Relaxed structures from a DFT study of an adlayer of PF3 on Ni(111)

They can include metastable forms and reference structures, such as a clean host or a free molecule. Learned potentials proposed many of the starting structures, and made any amorphous part.

A slab (F3Ni64P, net moment 38.8 μB), relaxed in rev-vdW-DF2 with the first 32 atoms held:
68
Lattice="9.8909 0 0 -4.9455 8.5658 0 0 0 22.5" pbc="T T F"
Ni 0 0 6
Ni 2.473 0 6
Ni 4.946 0 6
Ni 7.418 0 6
Ni -1.236 2.141 6
Ni 1.236 2.141 6
Ni 3.709 2.141 6
Ni 6.182 2.141 6
Ni -2.473 4.283 6
Ni 0 4.283 6
Ni 2.473 4.283 6
Ni 4.946 4.283 6
Ni -3.709 6.424 6
Ni -1.236 6.424 6
Ni 1.236 6.424 6
Ni 3.709 6.424 6
Ni 0 1.428 8.019
Ni 2.473 1.428 8.019
Ni 4.946 1.428 8.019
Ni 7.418 1.428 8.019
Ni -1.236 3.569 8.019
Ni 1.236 3.569 8.019
Ni 3.709 3.569 8.019
Ni 6.182 3.569 8.019
Ni -2.473 5.71 8.019
Ni 0 5.71 8.019
Ni 2.473 5.71 8.019
Ni 4.946 5.71 8.019
Ni -3.709 7.852 8.019
Ni -1.236 7.852 8.019
Ni 1.236 7.852 8.019
Ni 3.709 7.852 8.019
Ni 1.238 0.713 10.028
Ni 3.712 0.713 10.03
Ni 6.189 0.714 10.03
Ni 8.661 0.713 10.027
Ni 2.468 2.847 10.042
Ni 7.431 2.848 10.043
Ni 0.004 2.85 10.027
Ni 4.95 2.853 10.033
Ni -1.233 4.991 10.03
Ni 1.242 4.991 10.03
Ni 3.713 4.994 10.034
Ni 6.186 4.994 10.033
Ni -2.471 7.136 10.03
Ni 0.005 7.135 10.032
Ni 2.481 7.137 10.03
Ni 4.95 7.146 10.042
Ni 3.712 2.139 12.028
Ni 6.187 2.141 12.029
Ni -2.469 4.279 12.028
Ni 0.004 4.298 12.019
Ni 2.478 4.279 12.03
Ni 4.949 4.281 12.031
Ni -3.706 6.423 12.028
Ni -1.232 6.421 12.027
Ni 1.243 6.421 12.028
Ni 3.715 6.423 12.029
Ni -2.452 8.554 12.019
Ni 0.005 8.564 12.027
Ni 2.462 8.555 12.019
Ni 0.005 0.004 12.085
Ni -1.223 2.134 12.084
Ni 1.235 2.135 12.086
P -0.007 1.438 13.912
F 1.172 0.748 14.751
F 8.704 0.761 14.758
F 0.004 2.798 14.759

A slab (F3Ni64P, net moment 39.2 μB), relaxed in rev-vdW-DF2 with the first 32 atoms held:
68
Lattice="9.8909 0 0 -4.9455 8.5658 0 0 0 22.5" pbc="T T F"
Ni 0 0 6
Ni 2.473 0 6
Ni 4.946 0 6
Ni 7.418 0 6
Ni -1.236 2.141 6
Ni 1.236 2.141 6
Ni 3.709 2.141 6
Ni 6.182 2.141 6
Ni -2.473 4.283 6
Ni 0 4.283 6
Ni 2.473 4.283 6
Ni 4.946 4.283 6
Ni -3.709 6.424 6
Ni -1.236 6.424 6
Ni 1.236 6.424 6
Ni 3.709 6.424 6
Ni 0 1.428 8.019
Ni 2.473 1.428 8.019
Ni 4.946 1.428 8.019
Ni 7.418 1.428 8.019
Ni -1.236 3.569 8.019
Ni 1.236 3.569 8.019
Ni 3.709 3.569 8.019
Ni 6.182 3.569 8.019
Ni -2.473 5.71 8.019
Ni 0 5.71 8.019
Ni 2.473 5.71 8.019
Ni 4.946 5.71 8.019
Ni -3.709 7.852 8.019
Ni -1.236 7.852 8.019
Ni 1.236 7.852 8.019
Ni 3.709 7.852 8.019
Ni 1.232 0.705 10.046
Ni 3.71 0.711 10.03
Ni 6.192 0.711 10.03
Ni 8.67 0.705 10.046
Ni 0.005 2.85 10.03
Ni 2.475 2.848 10.031
Ni 7.425 2.849 10.03
Ni 4.95 2.853 10.029
Ni -1.232 4.993 10.03
Ni 1.242 4.993 10.03
Ni 3.716 4.997 10.031
Ni 6.184 4.998 10.03
Ni -2.469 7.136 10.029
Ni 0.005 7.136 10.03
Ni 2.48 7.137 10.03
Ni 4.952 7.147 10.046
Ni 3.718 2.14 12.028
Ni 6.184 2.14 12.028
Ni -1.241 2.157 12.021
Ni 1.25 2.153 12.026
Ni -2.467 4.281 12.026
Ni 0.007 4.284 12.028
Ni 2.478 4.278 12.027
Ni 4.952 4.276 12.028
Ni -3.692 6.405 12.026
Ni -1.225 6.418 12.028
Ni 1.239 6.418 12.028
Ni 3.704 6.404 12.022
Ni -2.444 8.56 12.021
Ni 0.008 8.562 12.026
Ni 2.461 8.562 12.026
Ni -4.938 8.562 12.149
P -4.918 8.556 14.201
F 1.403 0.011 14.978
F -0.673 1.166 14.991
F 4.311 7.357 14.989

A slab (F3Ni64P, net moment 38.8 μB), relaxed in rev-vdW-DF2 with the first 32 atoms held:
68
Lattice="9.8909 0 0 -4.9455 8.5658 0 0 0 22.5" pbc="T T F"
Ni 0 0 6
Ni 2.473 0 6
Ni 4.946 0 6
Ni 7.418 0 6
Ni -1.236 2.141 6
Ni 1.236 2.141 6
Ni 3.709 2.141 6
Ni 6.182 2.141 6
Ni -2.473 4.283 6
Ni 0 4.283 6
Ni 2.473 4.283 6
Ni 4.946 4.283 6
Ni -3.709 6.424 6
Ni -1.236 6.424 6
Ni 1.236 6.424 6
Ni 3.709 6.424 6
Ni 0 1.428 8.019
Ni 2.473 1.428 8.019
Ni 4.946 1.428 8.019
Ni 7.418 1.428 8.019
Ni -1.236 3.569 8.019
Ni 1.236 3.569 8.019
Ni 3.709 3.569 8.019
Ni 6.182 3.569 8.019
Ni -2.473 5.71 8.019
Ni 0 5.71 8.019
Ni 2.473 5.71 8.019
Ni 4.946 5.71 8.019
Ni -3.709 7.852 8.019
Ni -1.236 7.852 8.019
Ni 1.236 7.852 8.019
Ni 3.709 7.852 8.019
Ni 1.241 0.711 10.021
Ni 3.707 0.709 10.036
Ni 6.187 0.711 10.033
Ni 8.665 0.71 10.036
Ni 0.009 2.848 10.036
Ni 2.473 2.847 10.037
Ni 4.946 2.851 10.032
Ni 7.425 2.851 10.03
Ni -1.232 4.994 10.033
Ni 1.241 4.992 10.031
Ni 3.713 4.994 10.033
Ni 6.186 4.998 10.032
Ni -2.47 7.142 10.036
Ni 0.003 7.136 10.031
Ni 2.479 7.137 10.031
Ni 4.953 7.143 10.037
Ni 3.731 2.148 12.023
Ni 6.186 2.139 12.028
Ni 8.641 2.15 12.022
Ni -2.468 4.281 12.029
Ni 0.007 4.281 12.028
Ni 2.475 4.281 12.028
Ni 4.949 4.281 12.029
Ni -1.229 6.424 12.027
Ni 1.241 6.421 12.029
Ni 3.712 6.424 12.028
Ni 6.187 6.402 12.023
Ni 0.004 8.56 12.027
Ni 2.478 8.561 12.028
Ni 0.011 0.002 12.08
Ni 2.469 0.002 12.082
Ni 1.241 2.13 12.08
P 1.245 0.713 13.908
F 0.065 1.4 14.748
F 2.425 1.39 14.754
F -3.708 7.918 14.754

A slab (F3Ni64P, net moment 38.8 μB), relaxed in rev-vdW-DF2 with the first 32 atoms held:
68
Lattice="9.8909 0 0 -4.9455 8.5658 0 0 0 22.5" pbc="T T F"
Ni 0 0 6
Ni 2.473 0 6
Ni 4.946 0 6
Ni 7.418 0 6
Ni -1.236 2.141 6
Ni 1.236 2.141 6
Ni 3.709 2.141 6
Ni 6.182 2.141 6
Ni -2.473 4.283 6
Ni 0 4.283 6
Ni 2.473 4.283 6
Ni 4.946 4.283 6
Ni -3.709 6.424 6
Ni -1.236 6.424 6
Ni 1.236 6.424 6
Ni 3.709 6.424 6
Ni 0 1.428 8.019
Ni 2.473 1.428 8.019
Ni 4.946 1.428 8.019
Ni 7.418 1.428 8.019
Ni -1.236 3.569 8.019
Ni 1.236 3.569 8.019
Ni 3.709 3.569 8.019
Ni 6.182 3.569 8.019
Ni -2.473 5.71 8.019
Ni 0 5.71 8.019
Ni 2.473 5.71 8.019
Ni 4.946 5.71 8.019
Ni -3.709 7.852 8.019
Ni -1.236 7.852 8.019
Ni 1.236 7.852 8.019
Ni 3.709 7.852 8.019
Ni 1.244 0.709 10.03
Ni 3.718 0.706 10.036
Ni 6.182 0.705 10.037
Ni 8.656 0.709 10.032
Ni 4.95 2.85 10.031
Ni 0.004 2.857 10.032
Ni 2.477 2.852 10.033
Ni 7.423 2.853 10.034
Ni -1.229 5.001 10.037
Ni 1.239 5.001 10.036
Ni 3.712 4.995 10.031
Ni 6.189 4.995 10.031
Ni -2.462 7.134 10.036
Ni 0.004 7.136 10.021
Ni 2.471 7.133 10.036
Ni 4.95 7.135 10.033
Ni 2.46 0.007 12.022
Ni 7.441 0.006 12.023
Ni -1.233 2.139 12.03
Ni 1.242 2.139 12.029
Ni 3.717 2.139 12.028
Ni 6.184 2.139 12.028
Ni -2.47 4.281 12.028
Ni 0.005 4.259 12.023
Ni 2.48 4.282 12.027
Ni 4.951 4.279 12.029
Ni -3.703 6.419 12.028
Ni 3.713 6.418 12.027
Ni -4.941 8.562 12.029
Ni -1.224 6.425 12.081
Ni 1.233 6.425 12.083
Ni 0.005 8.555 12.081
P 0.016 7.113 13.909
F 0.01 5.753 14.756
F -1.163 7.801 14.75
F 1.193 7.796 14.755

A slab (F3Ni64P, net moment 39.2 μB), relaxed in rev-vdW-DF2 with the first 32 atoms held:
68
Lattice="9.8909 0 0 -4.9455 8.5658 0 0 0 22.5" pbc="T T F"
Ni 0 0 6
Ni 2.473 0 6
Ni 4.946 0 6
Ni 7.418 0 6
Ni -1.236 2.141 6
Ni 1.236 2.141 6
Ni 3.709 2.141 6
Ni 6.182 2.141 6
Ni -2.473 4.283 6
Ni 0 4.283 6
Ni 2.473 4.283 6
Ni 4.946 4.283 6
Ni -3.709 6.424 6
Ni -1.236 6.424 6
Ni 1.236 6.424 6
Ni 3.709 6.424 6
Ni 0 1.428 8.019
Ni 2.473 1.428 8.019
Ni 4.946 1.428 8.019
Ni 7.418 1.428 8.019
Ni -1.236 3.569 8.019
Ni 1.236 3.569 8.019
Ni 3.709 3.569 8.019
Ni 6.182 3.569 8.019
Ni -2.473 5.71 8.019
Ni 0 5.71 8.019
Ni 2.473 5.71 8.019
Ni 4.946 5.71 8.019
Ni -3.709 7.852 8.019
Ni -1.236 7.852 8.019
Ni 1.236 7.852 8.019
Ni 3.709 7.852 8.019
Ni 1.237 0.711 10.03
Ni 3.719 0.711 10.03
Ni 6.197 0.705 10.046
Ni 8.649 0.705 10.046
Ni 0.002 2.848 10.031
Ni 4.952 2.849 10.03
Ni 7.423 2.85 10.03
Ni 2.477 2.853 10.029
Ni -1.231 4.994 10.03
Ni 1.243 4.997 10.031
Ni 3.711 4.998 10.03
Ni 6.186 4.993 10.03
Ni -2.468 7.136 10.03
Ni 0.007 7.137 10.03
Ni 2.478 7.147 10.046
Ni 4.949 7.136 10.029
Ni 1.244 2.141 12.028
Ni 3.71 2.141 12.028
Ni -1.224 2.154 12.027
Ni 6.177 2.157 12.021
Ni -2.467 4.284 12.028
Ni 0.004 4.278 12.027
Ni 2.478 4.276 12.028
Ni 4.95 4.282 12.026
Ni -3.699 6.418 12.028
Ni -1.235 6.419 12.028
Ni 1.23 6.404 12.022
Ni 3.725 6.406 12.027
Ni -4.918 8.561 12.021
Ni -2.466 8.562 12.026
Ni -0.013 8.563 12.026
Ni 2.478 8.562 12.149
P 2.493 8.555 14.201
F 8.812 0.025 14.98
F 6.723 1.156 14.99
F 1.843 7.347 14.986

A slab (F6Ni64P2, net moment 37.8 μB), relaxed in rev-vdW-DF2 with the first 32 atoms held:
72
Lattice="9.8909 0 0 -4.9455 8.5658 0 0 0 22.5" pbc="T T F"
Ni 0 0 6
Ni 2.473 0 6
Ni 4.946 0 6
Ni 7.418 0 6
Ni -1.236 2.141 6
Ni 1.236 2.141 6
Ni 3.709 2.141 6
Ni 6.182 2.141 6
Ni -2.473 4.283 6
Ni 0 4.283 6
Ni 2.473 4.283 6
Ni 4.946 4.283 6
Ni -3.709 6.424 6
Ni -1.236 6.424 6
Ni 1.236 6.424 6
Ni 3.709 6.424 6
Ni 0 1.428 8.019
Ni 2.473 1.428 8.019
Ni 4.946 1.428 8.019
Ni 7.418 1.428 8.019
Ni -1.236 3.569 8.019
Ni 1.236 3.569 8.019
Ni 3.709 3.569 8.019
Ni 6.182 3.569 8.019
Ni -2.473 5.71 8.019
Ni 0 5.71 8.019
Ni 2.473 5.71 8.019
Ni 4.946 5.71 8.019
Ni -3.709 7.852 8.019
Ni -1.236 7.852 8.019
Ni 1.236 7.852 8.019
Ni 3.709 7.852 8.019
Ni 1.251 0.706 10.044
Ni 3.714 0.712 10.026
Ni 6.178 0.705 10.042
Ni 8.66 0.709 10.032
Ni 0.007 2.853 10.032
Ni 2.48 2.856 10.034
Ni 4.95 2.856 10.034
Ni 7.422 2.853 10.032
Ni -1.23 5.004 10.042
Ni 1.245 4.993 10.033
Ni 3.715 4.994 10.02
Ni 6.184 4.993 10.034
Ni -2.469 7.135 10.026
Ni 0.005 7.135 10.026
Ni 2.48 7.132 10.033
Ni 4.949 7.132 10.034
Ni -1.231 2.138 12.032
Ni 1.24 2.138 12.027
Ni 3.715 2.136 12.012
Ni 6.19 2.139 12.027
Ni -2.466 4.277 12.027
Ni 0.005 4.278 12.027
Ni -3.701 6.422 12.012
Ni 1.24 6.422 12.011
Ni -4.941 8.564 12.027
Ni 2.48 8.563 12.027
Ni 2.485 4.283 12.076
Ni 4.945 4.283 12.08
Ni -1.23 6.428 12.083
Ni 3.715 6.413 12.076
Ni -2.458 8.557 12.085
Ni 0 8.559 12.084
P 3.718 4.994 13.912
P -1.246 7.863 13.92
F 3.713 3.634 14.749
F 2.534 5.678 14.74
F 4.894 5.676 14.749
F -0.061 7.178 14.744
F 3.704 0.656 14.758
F -2.421 7.177 14.757

A slab (F6Ni64P2, net moment 38.7 μB), relaxed in rev-vdW-DF2 with the first 32 atoms held:
72
Lattice="9.8909 0 0 -4.9455 8.5658 0 0 0 22.5" pbc="T T F"
Ni 0 0 6
Ni 2.473 0 6
Ni 4.946 0 6
Ni 7.418 0 6
Ni -1.236 2.141 6
Ni 1.236 2.141 6
Ni 3.709 2.141 6
Ni 6.182 2.141 6
Ni -2.473 4.283 6
Ni 0 4.283 6
Ni 2.473 4.283 6
Ni 4.946 4.283 6
Ni -3.709 6.424 6
Ni -1.236 6.424 6
Ni 1.236 6.424 6
Ni 3.709 6.424 6
Ni 0 1.428 8.019
Ni 2.473 1.428 8.019
Ni 4.946 1.428 8.019
Ni 7.418 1.428 8.019
Ni -1.236 3.569 8.019
Ni 1.236 3.569 8.019
Ni 3.709 3.569 8.019
Ni 6.182 3.569 8.019
Ni -2.473 5.71 8.019
Ni 0 5.71 8.019
Ni 2.473 5.71 8.019
Ni 4.946 5.71 8.019
Ni -3.709 7.852 8.019
Ni -1.236 7.852 8.019
Ni 1.236 7.852 8.019
Ni 3.709 7.852 8.019
Ni 1.254 0.705 10.043
Ni 3.707 0.709 10.044
Ni 6.182 0.716 10.027
Ni 8.666 0.711 10.027
Ni 0.009 2.85 10.027
Ni 2.482 2.852 10.027
Ni 4.95 2.861 10.045
Ni 7.424 2.854 10.026
Ni -1.236 4.999 10.027
Ni 1.248 4.994 10.027
Ni 3.727 4.988 10.043
Ni 6.18 4.992 10.044
Ni -2.468 7.144 10.045
Ni 0.005 7.137 10.026
Ni 2.482 7.133 10.027
Ni 4.955 7.135 10.027
Ni 9.883 0.002 12.024
Ni -1.226 2.138 12.025
Ni 3.716 2.138 12.019
Ni 6.206 2.126 12.024
Ni 1.232 2.155 12.019
Ni -2.44 4.275 12.018
Ni 0.011 4.282 12.022
Ni 2.465 4.285 12.024
Ni -3.702 6.421 12.019
Ni -1.212 6.409 12.024
Ni 1.247 6.42 12.025
Ni 3.705 6.438 12.019
Ni 0.032 8.558 12.018
Ni 2.484 8.564 12.022
Ni 4.957 4.279 12.149
Ni -2.462 8.562 12.149
P 4.965 4.279 14.204
P -2.45 8.562 14.204
F 1.806 1.181 14.988
F 4.287 3.087 14.99
F 6.336 4.285 14.988
F 4.269 5.46 14.987
F -3.133 7.373 14.99
F -1.078 8.56 14.986

A slab (F6Ni64P2, net moment 37.9 μB), relaxed in rev-vdW-DF2 with the first 32 atoms held:
72
Lattice="9.8909 0 0 -4.9455 8.5658 0 0 0 22.5" pbc="T T F"
Ni 0 0 6
Ni 2.473 0 6
Ni 4.946 0 6
Ni 7.418 0 6
Ni -1.236 2.141 6
Ni 1.236 2.141 6
Ni 3.709 2.141 6
Ni 6.182 2.141 6
Ni -2.473 4.283 6
Ni 0 4.283 6
Ni 2.473 4.283 6
Ni 4.946 4.283 6
Ni -3.709 6.424 6
Ni -1.236 6.424 6
Ni 1.236 6.424 6
Ni 3.709 6.424 6
Ni 0 1.428 8.019
Ni 2.473 1.428 8.019
Ni 4.946 1.428 8.019
Ni 7.418 1.428 8.019
Ni -1.236 3.569 8.019
Ni 1.236 3.569 8.019
Ni 3.709 3.569 8.019
Ni 6.182 3.569 8.019
Ni -2.473 5.71 8.019
Ni 0 5.71 8.019
Ni 2.473 5.71 8.019
Ni 4.946 5.71 8.019
Ni -3.709 7.852 8.019
Ni -1.236 7.852 8.019
Ni 1.236 7.852 8.019
Ni 3.709 7.852 8.019
Ni 1.241 0.705 10.034
Ni 3.713 0.703 10.034
Ni 6.187 0.705 10.034
Ni 8.658 0.703 10.034
Ni 0.005 2.853 10.033
Ni 2.477 2.854 10.03
Ni 4.95 2.853 10.033
Ni 7.423 2.854 10.03
Ni -1.23 5.002 10.035
Ni 1.243 5.001 10.034
Ni 3.715 5.002 10.035
Ni 6.189 5.001 10.034
Ni -2.467 7.135 10.021
Ni 0.006 7.132 10.043
Ni 2.478 7.136 10.021
Ni 4.951 7.132 10.042
Ni 0.005 0.016 12.016
Ni 4.951 0.017 12.016
Ni -1.233 2.139 12.025
Ni 1.243 2.139 12.028
Ni 3.713 2.139 12.025
Ni 6.188 2.139 12.028
Ni 0.008 4.285 12.024
Ni 2.48 4.26 12.022
Ni 4.954 4.285 12.024
Ni 7.426 4.26 12.022
Ni -3.691 6.417 12.078
Ni -1.236 6.432 12.08
Ni 1.256 6.417 12.079
Ni 3.71 6.431 12.079
Ni -2.475 8.556 12.074
Ni 2.471 8.556 12.073
P -2.447 7.1 13.913
P 2.496 7.082 13.913
F -3.737 7.543 14.741
F 1.206 7.524 14.744
F -1.442 8.015 14.747
F 3.498 8.003 14.744
F 2.759 5.75 14.758
F -2.189 5.765 14.757

A slab (F6Ni64P2, net moment 38 μB), relaxed in rev-vdW-DF2 with the first 32 atoms held:
72
Lattice="9.8909 0 0 -4.9455 8.5658 0 0 0 22.5" pbc="T T F"
Ni 0 0 6
Ni 2.473 0 6
Ni 4.946 0 6
Ni 7.418 0 6
Ni -1.236 2.141 6
Ni 1.236 2.141 6
Ni 3.709 2.141 6
Ni 6.182 2.141 6
Ni -2.473 4.283 6
Ni 0 4.283 6
Ni 2.473 4.283 6
Ni 4.946 4.283 6
Ni -3.709 6.424 6
Ni -1.236 6.424 6
Ni 1.236 6.424 6
Ni 3.709 6.424 6
Ni 0 1.428 8.019
Ni 2.473 1.428 8.019
Ni 4.946 1.428 8.019
Ni 7.418 1.428 8.019
Ni -1.236 3.569 8.019
Ni 1.236 3.569 8.019
Ni 3.709 3.569 8.019
Ni 6.182 3.569 8.019
Ni -2.473 5.71 8.019
Ni 0 5.71 8.019
Ni 2.473 5.71 8.019
Ni 4.946 5.71 8.019
Ni -3.709 7.852 8.019
Ni -1.236 7.852 8.019
Ni 1.236 7.852 8.019
Ni 3.709 7.852 8.019
Ni 1.241 0.71 10.021
Ni 3.707 0.705 10.033
Ni 6.188 0.707 10.031
Ni 8.666 0.71 10.037
Ni 2.471 2.847 10.034
Ni 0.009 2.858 10.047
Ni 4.947 2.85 10.031
Ni 7.43 2.851 10.029
Ni -1.229 4.994 10.026
Ni 1.24 4.993 10.026
Ni 3.713 4.995 10.031
Ni 6.189 5 10.029
Ni -2.46 7.136 10.047
Ni 0.004 7.133 10.025
Ni 2.471 7.13 10.041
Ni 4.954 7.142 10.037
Ni 4.95 0.009 12.017
Ni 3.733 2.147 12.021
Ni 6.189 2.135 12.027
Ni 8.644 2.148 12.023
Ni 2.491 4.27 12.018
Ni 4.95 4.28 12.028
Ni 7.408 4.271 12.018
Ni 3.712 6.423 12.027
Ni 6.188 6.403 12.022
Ni 2.479 8.557 12.028
Ni 0.012 0 12.083
Ni 2.469 -0.001 12.079
Ni 1.241 2.128 12.078
Ni 0.009 4.286 12.08
Ni -1.22 6.417 12.078
Ni 1.236 6.415 12.085
P 1.271 0.725 13.914
P -0.02 5.697 13.917
F 2.453 1.408 14.745
F -1.201 5.01 14.746
F 0.091 1.405 14.751
F 1.161 5.019 14.753
F -0.025 7.059 14.756
F -3.674 7.929 14.752

A slab (F9Ni64P3, net moment 37.4 μB), relaxed in rev-vdW-DF2 with the first 32 atoms held:
76
Lattice="9.8909 0 0 -4.9455 8.5658 0 0 0 22.5" pbc="T T F"
Ni 0 0 6
Ni 2.473 0 6
Ni 4.946 0 6
Ni 7.418 0 6
Ni -1.236 2.141 6
Ni 1.236 2.141 6
Ni 3.709 2.141 6
Ni 6.182 2.141 6
Ni -2.473 4.283 6
Ni 0 4.283 6
Ni 2.473 4.283 6
Ni 4.946 4.283 6
Ni -3.709 6.424 6
Ni -1.236 6.424 6
Ni 1.236 6.424 6
Ni 3.709 6.424 6
Ni 0 1.428 8.019
Ni 2.473 1.428 8.019
Ni 4.946 1.428 8.019
Ni 7.418 1.428 8.019
Ni -1.236 3.569 8.019
Ni 1.236 3.569 8.019
Ni 3.709 3.569 8.019
Ni 6.182 3.569 8.019
Ni -2.473 5.71 8.019
Ni 0 5.71 8.019
Ni 2.473 5.71 8.019
Ni 4.946 5.71 8.019
Ni -3.709 7.852 8.019
Ni -1.236 7.852 8.019
Ni 1.236 7.852 8.019
Ni 3.709 7.852 8.019
Ni 1.251 0.705 10.042
Ni 3.716 0.712 10.023
Ni 6.182 0.706 10.04
Ni 8.662 0.72 10.045
Ni -0.001 2.845 10.045
Ni 7.434 2.846 10.046
Ni 2.476 2.855 10.031
Ni 4.955 2.855 10.031
Ni -1.23 5.001 10.04
Ni 1.245 4.989 10.031
Ni 3.716 4.993 10.017
Ni 6.187 4.987 10.031
Ni -2.468 7.133 10.023
Ni 0.008 7.134 10.024
Ni 2.484 7.136 10.031
Ni 4.948 7.135 10.031
Ni 1.261 2.136 12.023
Ni 3.716 2.135 12.008
Ni 6.171 2.138 12.019
Ni -2.473 4.291 12.023
Ni 0.017 4.295 12.018
Ni -3.698 6.419 12.008
Ni 1.243 6.423 12.008
Ni -4.927 8.545 12.02
Ni 2.473 8.548 12.022
Ni 2.49 4.284 12.076
Ni 4.943 4.284 12.078
Ni -1.228 6.429 12.081
Ni 3.716 6.409 12.076
Ni -2.452 8.554 12.084
Ni 0 8.556 12.081
Ni -1.228 2.137 12.15
P 3.713 4.994 13.911
P -1.259 7.865 13.919
P -1.215 2.13 14.209
F 3.709 3.633 14.748
F 2.532 5.679 14.741
F 4.892 5.675 14.748
F -0.072 7.183 14.743
F 3.692 0.659 14.758
F -2.431 7.176 14.758
F 9.307 0.906 14.975
F 7.306 2.195 14.984
F -0.469 3.284 14.979

A slab (F9Ni64P3, net moment 38.5 μB), relaxed in rev-vdW-DF2 with the first 32 atoms held:
76
Lattice="9.8909 0 0 -4.9455 8.5658 0 0 0 22.5" pbc="T T F"
Ni 0 0 6
Ni 2.473 0 6
Ni 4.946 0 6
Ni 7.418 0 6
Ni -1.236 2.141 6
Ni 1.236 2.141 6
Ni 3.709 2.141 6
Ni 6.182 2.141 6
Ni -2.473 4.283 6
Ni 0 4.283 6
Ni 2.473 4.283 6
Ni 4.946 4.283 6
Ni -3.709 6.424 6
Ni -1.236 6.424 6
Ni 1.236 6.424 6
Ni 3.709 6.424 6
Ni 0 1.428 8.019
Ni 2.473 1.428 8.019
Ni 4.946 1.428 8.019
Ni 7.418 1.428 8.019
Ni -1.236 3.569 8.019
Ni 1.236 3.569 8.019
Ni 3.709 3.569 8.019
Ni 6.182 3.569 8.019
Ni -2.473 5.71 8.019
Ni 0 5.71 8.019
Ni 2.473 5.71 8.019
Ni 4.946 5.71 8.019
Ni -3.709 7.852 8.019
Ni -1.236 7.852 8.019
Ni 1.236 7.852 8.019
Ni 3.709 7.852 8.019
Ni 1.244 0.712 10.023
Ni 3.72 0.719 10.042
Ni 6.19 0.709 10.025
Ni 8.66 0.719 10.042
Ni 0.004 2.848 10.043
Ni 2.485 2.849 10.042
Ni 4.947 2.844 10.042
Ni 7.433 2.844 10.042
Ni -1.227 4.992 10.023
Ni 1.244 4.997 10.043
Ni 3.715 4.991 10.023
Ni 6.189 4.985 10.026
Ni -2.458 7.137 10.026
Ni 0.017 7.131 10.042
Ni 2.471 7.131 10.042
Ni 4.948 7.138 10.025
Ni 1.252 2.129 12.016
Ni 6.197 2.137 12.016
Ni -2.472 4.295 12.017
Ni 0.004 4.278 12.017
Ni 2.488 4.282 12.017
Ni 4.965 4.291 12.022
Ni -3.697 6.418 12.021
Ni -1.242 6.418 12.021
Ni 3.742 6.417 12.017
Ni -4.924 8.544 12.021
Ni -2.471 8.542 12.018
Ni 0.008 8.56 12.016
Ni 2.486 8.555 12.017
Ni -1.223 2.134 12.146
Ni 3.722 2.137 12.144
Ni 1.247 6.417 12.146
P -1.213 2.128 14.2
P 3.732 2.139 14.198
P 1.252 6.415 14.2
F 8 0.935 14.984
F 3.048 0.955 14.988
F 0.162 2.124 14.98
F 5.107 2.142 14.977
F -1.896 3.312 14.988
F 3.055 3.332 14.983
F 0.567 5.227 14.986
F 2.622 6.421 14.983
F 0.558 7.6 14.984

A slab (F9Ni64P3, net moment 38.4 μB), relaxed in rev-vdW-DF2 with the first 32 atoms held:
76
Lattice="9.8909 0 0 -4.9455 8.5658 0 0 0 22.5" pbc="T T F"
Ni 0 0 6
Ni 2.473 0 6
Ni 4.946 0 6
Ni 7.418 0 6
Ni -1.236 2.141 6
Ni 1.236 2.141 6
Ni 3.709 2.141 6
Ni 6.182 2.141 6
Ni -2.473 4.283 6
Ni 0 4.283 6
Ni 2.473 4.283 6
Ni 4.946 4.283 6
Ni -3.709 6.424 6
Ni -1.236 6.424 6
Ni 1.236 6.424 6
Ni 3.709 6.424 6
Ni 0 1.428 8.019
Ni 2.473 1.428 8.019
Ni 4.946 1.428 8.019
Ni 7.418 1.428 8.019
Ni -1.236 3.569 8.019
Ni 1.236 3.569 8.019
Ni 3.709 3.569 8.019
Ni 6.182 3.569 8.019
Ni -2.473 5.71 8.019
Ni 0 5.71 8.019
Ni 2.473 5.71 8.019
Ni 4.946 5.71 8.019
Ni -3.709 7.852 8.019
Ni -1.236 7.852 8.019
Ni 1.236 7.852 8.019
Ni 3.709 7.852 8.019
Ni 1.247 0.71 10.023
Ni 3.717 0.711 10.024
Ni 6.188 0.719 10.043
Ni 8.661 0.71 10.023
Ni 4.965 2.845 10.045
Ni 0.003 2.858 10.023
Ni 2.485 2.86 10.037
Ni 7.42 2.852 10.038
Ni -1.227 5.005 10.045
Ni 1.252 4.988 10.042
Ni 3.706 4.981 10.047
Ni 6.185 4.992 10.025
Ni -2.458 7.128 10.037
Ni 0.002 7.128 10.042
Ni 2.473 7.135 10.026
Ni 4.953 7.129 10.026
Ni 2.469 0.009 12.012
Ni -1.206 2.128 12.013
Ni 1.237 2.119 12.015
Ni 3.72 2.121 12.013
Ni -2.465 4.279 12.015
Ni 0 4.267 12.014
Ni 4.96 4.29 12.021
Ni 1.261 6.427 12.018
Ni 3.727 6.432 12.02
Ni 6.175 6.423 12.02
Ni 2.498 8.547 12.022
Ni -4.934 8.558 12.02
Ni 0.012 8.561 12.016
Ni 6.206 2.133 12.148
Ni 2.479 4.267 12.148
Ni -1.232 6.427 12.145
P 6.354 2.168 14.197
P 2.378 4.083 14.192
P -1.267 6.563 14.194
F 7.757 2.017 14.909
F 3.025 2.835 14.918
F 0.977 4.018 14.923
F -2.103 7.697 14.91
F 5.577 1.085 15.043
F 5.858 3.443 14.987
F -1.806 5.344 15.039
F 0.086 6.778 14.981
F 3.03 5.208 15.085
